Relaxed surfaces of BiPdY4Te3 (R3m)

Miller indices refer to the conventional cell with roughly a = 9.0 Å, c = 11.0 Å. A slab's termination, or an adsorbate's site, needn't be the most stable one. Unless it was free, the lattice is the bulk crystal's, which may come from another functional.

A (10-11) slab (2 Bi, 2 Pd, 6 Te and 8 Y atoms), relaxed in r2SCAN+rVV10 with the first 8 atoms held:
18
Lattice="6.3197 0 0 0.0117 6.3197 0 0 0 24.9368" pbc="T T F"
Te 0.051 3.151 10.904
Y 0.115 6.216 10.916
Te 3.18 6.275 10.904
Y 3.112 3.214 10.967
Te 3.18 3.145 14.028
Y 0.115 3.157 13.97
Y 3.174 6.211 13.97
Bi 0.079 6.252 14.011
Bi 6.296 0.024 7.405
Te 3.194 3.132 7.599
Y 0.143 3.251 7.876
Y 3.08 6.183 7.876
Pd 4.763 1.559 9.321
Pd 4.762 1.56 15.659
Y 3.04 3.286 17.012
Y 0.171 6.161 17.048
Te 3.21 0.007 17.444
Te 6.318 3.109 17.444
